Relaxed surfaces of LaOs4B4 (P42/n)

Miller indices refer to the conventional cell with roughly a = 7.6 Å, c = 4.0 Å. A slab's termination, or an adsorbate's site, needn't be the most stable one. Unless it was free, the lattice is the bulk crystal's, which may come from another functional.

A (110) slab (32 B, 8 La and 32 Os atoms), relaxed in r2SCAN:
72
Lattice="7.9671 0 0 0 10.8062 0 0 0 26.4462" pbc="T T F"
La 2.683 0.04 8.024
La 1.3 5.443 8.024
B 2.513 2.747 8.638
B 1.47 8.15 8.638
B 6.511 2.656 8.772
B 5.44 8.059 8.772
Os 4.487 2.514 9.237
Os 7.464 7.917 9.237
Os 0.561 2.492 9.254
Os 3.423 7.895 9.254
B 0.553 0.569 10.09
B 3.431 5.972 10.09
B 4.513 0.649 10.233
B 7.438 6.052 10.233
Os 2.533 4.036 10.377
Os 6.538 4.101 10.351
Os 1.451 9.439 10.377
Os 5.413 9.504 10.351
B 4.545 4.694 10.647
B 7.406 10.097 10.647
Os 6.529 1.294 10.659
Os 5.422 6.697 10.659
Os 2.528 1.349 10.782
B 0.568 4.758 10.791
Os 1.456 6.752 10.782
B 3.416 10.161 10.791
Os 0.54 2.915 11.906
Os 4.54 2.876 11.863
Os 3.443 8.318 11.906
Os 7.41 8.279 11.863
B 6.523 2.35 12.546
B 5.427 7.753 12.546
B 2.544 2.405 12.626
B 1.439 7.808 12.626
La 3.121 5.394 13.181
La 0.862 10.797 13.181
La 4.846 0.01 13.265
La 7.105 5.413 13.265
B 5.423 2.998 13.82
B 6.528 8.401 13.82
B 1.444 3.053 13.9
B 2.54 8.457 13.9
Os 7.427 2.488 14.54
Os 4.524 7.891 14.54
Os 3.427 2.527 14.583
Os 0.557 7.93 14.583
B 7.399 0.645 15.655
Os 5.439 4.054 15.665
B 4.551 6.048 15.655
Os 6.511 9.457 15.665
B 3.422 0.71 15.799
Os 1.438 4.109 15.787
B 0.561 6.113 15.799
Os 2.545 9.513 15.787
Os 1.429 1.302 16.096
Os 5.434 1.367 16.069
Os 2.554 6.706 16.096
Os 6.516 6.77 16.069
B 3.454 4.754 16.213
B 0.529 10.157 16.213
B 7.414 4.834 16.356
B 4.536 10.237 16.356
Os 3.48 2.889 17.209
Os 7.406 2.911 17.192
Os 0.503 8.292 17.209
Os 4.544 8.314 17.192
B 1.456 2.747 17.674
B 2.527 8.15 17.674
B 5.454 2.656 17.808
B 6.497 8.059 17.808
La 5.284 5.363 18.422
La 6.667 10.766 18.422

A (110) slab (16 B, 4 La and 16 Os atoms), relaxed in r2SCAN with the first 12 atoms held:
36
Lattice="3.9835 0 0 0 10.8062 0 0 0 25.8158" pbc="T T F"
B 0.564 4.773 10.817
B 3.42 10.176 10.817
Os 0.562 2.914 11.876
Os 3.421 8.317 11.876
B 2.556 2.406 12.593
B 1.428 7.809 12.593
La 0.996 0 13.223
La 2.988 5.403 13.223
B 1.428 2.997 13.853
B 2.556 8.4 13.853
Os 3.421 2.489 14.57
Os 0.562 7.892 14.57
La 2.733 0.058 8.015
La 1.251 5.461 8.015
B 2.546 2.788 8.61
B 1.438 8.191 8.61
Os 0.562 2.498 9.175
Os 3.422 7.902 9.175
B 0.562 0.638 10.196
B 3.422 6.041 10.196
Os 2.559 4.065 10.327
Os 1.424 9.468 10.327
Os 2.557 1.361 10.724
Os 1.427 6.764 10.724
B 3.424 0.636 15.81
Os 1.456 4.038 15.767
B 0.56 6.039 15.81
Os 2.527 9.441 15.767
Os 1.442 1.243 16.025
Os 2.542 6.646 16.025
B 3.446 4.688 16.183
B 0.538 10.091 16.183
Os 3.458 2.763 17.154
Os 0.525 8.166 17.154
B 1.465 2.64 17.6
B 2.519 8.043 17.6

A (100) slab (16 B, 4 La and 16 Os atoms), relaxed in r2SCAN:
36
Lattice="3.9835 0 0 0 7.6411 0 0 0 30.4487" pbc="T T F"
B 0.525 0.604 8.166
B 2.53 3.175 8.291
Os 0.538 2.681 8.51
Os 2.525 0.823 8.723
La 0.693 5.71 9.36
Os 2.543 2.996 10.385
Os 0.539 1.084 10.597
B 2.537 0.136 10.702
B 0.559 3.17 11.158
B 3.428 4.462 11.693
B 1.429 7.371 12.051
Os 3.424 6.536 12.198
Os 1.433 4.638 12.495
La 2.981 1.895 13.328
Os 1.429 6.841 14.121
Os 3.423 4.92 14.42
B 1.431 4.063 14.565
B 3.42 6.982 14.988
B 0.564 0.659 15.461
B 2.553 3.578 15.884
Os 0.561 2.721 16.028
Os 2.554 0.8 16.328
La 1.003 5.746 17.121
Os 2.551 3.003 17.954
Os 0.56 1.105 18.25
B 2.555 0.271 18.398
B 0.555 3.179 18.756
B 3.425 4.472 19.291
B 1.447 7.505 19.747
Os 3.444 6.557 19.851
Os 1.441 4.645 20.063
La 3.291 1.931 21.089
Os 1.459 6.818 21.726
Os 3.446 4.96 21.939
B 1.454 4.466 22.157
B 3.458 7.037 22.283

A (130) slab (40 B, 10 La and 40 Os atoms), relaxed in r2SCAN:
90
Lattice="3.9835 0 0 0 24.1633 0 0 0 26.8584" pbc="T T F"
B 3.435 5.228 8.166
B 2.475 9.049 8.161
B 0.549 17.31 8.166
B 1.509 21.131 8.161
Os 0.479 9.668 8.418
Os 3.504 21.749 8.418
La 2.976 2.436 8.583
La 1.007 14.518 8.583
Os 1.439 5.309 8.739
Os 2.49 11.415 8.698
Os 2.545 17.39 8.739
Os 1.493 23.497 8.698
B 1.43 7.87 8.938
B 2.554 19.952 8.938
Os 3.424 7.219 9.011
Os 0.56 19.3 9.011
B 0.503 11.484 9.476
B 3.48 23.566 9.476
B 0.616 0.599 10.126
B 3.367 12.681 10.126
B 1.432 4.049 10.418
B 2.552 16.131 10.418
Os 3.424 4.919 10.59
Os 0.559 17.001 10.59
Os 1.439 6.805 10.929
Os 2.545 18.887 10.929
Os 2.579 0.428 11.09
La 2.876 9.617 11.09
Os 1.404 12.51 11.09
La 1.107 21.699 11.09
Os 0.568 2.312 11.362
Os 3.416 14.394 11.362
B 2.557 3.174 11.516
B 1.426 15.256 11.516
B 3.43 6.683 11.797
B 0.553 18.765 11.797
B 0.577 7.784 12.665
B 3.407 19.866 12.665
B 1.414 11.305 12.88
B 2.57 23.387 12.88
Os 0.586 0.102 12.993
Os 3.397 12.184 12.993
Os 2.572 2.019 13.31
Os 1.412 14.1 13.31
La 1.042 4.833 13.429
La 2.941 16.914 13.429
Os 2.572 7.647 13.549
Os 1.412 19.728 13.549
Os 0.586 9.563 13.866
Os 3.397 21.645 13.866
B 2.57 10.442 13.978
B 1.414 22.523 13.978
B 0.577 1.881 14.194
B 3.407 13.963 14.194
B 3.43 2.982 15.062
B 0.553 15.064 15.062
B 2.557 6.491 15.342
B 1.426 18.573 15.342
Os 0.568 7.353 15.496
Os 3.416 19.435 15.496
La 2.876 0.048 15.768
Os 2.579 9.237 15.769
La 1.107 12.13 15.768
Os 1.404 21.319 15.769
Os 1.439 2.86 15.93
Os 2.545 14.942 15.93
Os 3.424 4.746 16.268
Os 0.559 16.828 16.268
B 1.432 5.616 16.441
B 2.552 17.698 16.441
B 0.616 9.066 16.732
B 3.367 21.148 16.732
B 3.48 10.263 17.383
B 0.503 22.345 17.383
Os 3.424 2.447 17.847
Os 0.56 14.528 17.847
B 1.43 1.795 17.92
B 2.554 13.877 17.92
Os 1.439 4.357 18.119
Os 2.545 16.438 18.119
Os 1.493 10.332 18.161
Os 2.49 22.414 18.161
La 2.976 7.229 18.275
La 1.007 19.311 18.275
Os 3.504 12.079 18.44
Os 0.479 24.161 18.44
B 2.475 0.616 18.698
B 3.435 4.437 18.693
B 1.509 12.698 18.698
B 0.549 16.519 18.693

A (310) slab (40 B, 10 La and 40 Os atoms), relaxed in r2SCAN:
90
Lattice="3.9835 0 0 0 24.1633 0 0 0 26.8898" pbc="T T F"
Os 1.49 1.183 8.202
B 2.524 5.678 8.212
Os 2.493 13.265 8.202
B 1.459 17.759 8.212
B 3.469 1.758 8.561
B 0.574 3.101 8.619
Os 0.533 5.28 8.583
B 0.515 13.84 8.561
B 3.41 15.183 8.619
Os 3.45 17.362 8.583
La 1.255 8.427 8.728
La 2.728 20.509 8.728
Os 0.511 11.712 8.909
Os 3.472 23.794 8.909
B 2.511 11.085 9.081
B 1.473 23.166 9.081
Os 2.54 3.52 9.307
Os 1.443 15.602 9.307
Os 2.553 6.112 10.298
Os 1.43 18.194 10.298
B 1.421 10.799 10.53
B 2.562 22.881 10.53
Os 3.404 10.038 10.877
Os 0.579 22.119 10.877
B 0.56 6.54 11.003
B 3.416 7.933 11.024
B 3.423 18.622 11.003
B 0.567 20.015 11.024
La 1.03 1.208 11.118
Os 0.561 4.389 11.075
La 2.954 13.29 11.118
Os 3.422 16.471 11.075
B 2.559 3.671 11.499
B 1.425 15.753 11.499
Os 1.419 8.35 11.825
Os 2.564 20.432 11.825
Os 1.418 10.952 12.651
Os 2.566 23.034 12.651
B 1.43 3.645 12.916
B 2.554 15.727 12.916
Os 3.407 2.855 13.356
La 3.055 6.041 13.445
B 3.414 11.375 13.428
Os 0.576 14.936 13.356
La 0.928 18.122 13.445
B 0.569 23.457 13.428
B 3.414 0.706 13.462
Os 3.407 9.227 13.533
B 0.569 12.788 13.462
Os 0.576 21.309 13.533
B 1.43 8.437 13.974
B 2.554 20.518 13.974
Os 1.418 1.13 14.239
Os 2.566 13.211 14.239
Os 1.419 3.732 15.065
Os 2.564 15.813 15.065
B 2.559 8.411 15.391
B 1.425 20.492 15.391
Os 0.561 7.692 15.815
La 1.03 10.874 15.772
Os 3.422 19.774 15.815
La 2.954 22.955 15.772
B 3.416 4.149 15.866
B 0.56 5.542 15.887
B 0.567 16.23 15.866
B 3.423 17.623 15.887
Os 3.404 2.044 16.013
Os 0.579 14.126 16.013
B 1.421 1.283 16.359
B 2.562 13.364 16.359
Os 2.553 5.969 16.592
Os 1.43 18.051 16.592
Os 2.54 8.561 17.583
Os 1.443 20.643 17.583
B 2.511 0.997 17.808
B 1.473 13.079 17.808
Os 0.511 0.369 17.981
Os 3.472 12.451 17.981
La 1.255 3.654 18.161
La 2.728 15.736 18.161
Os 0.533 6.801 18.307
B 0.574 8.981 18.271
B 3.469 10.324 18.329
Os 3.45 18.883 18.307
B 3.41 21.062 18.271
B 0.515 22.405 18.329
B 2.524 6.404 18.677
Os 1.49 10.899 18.688
B 1.459 18.486 18.677
Os 2.493 22.98 18.688
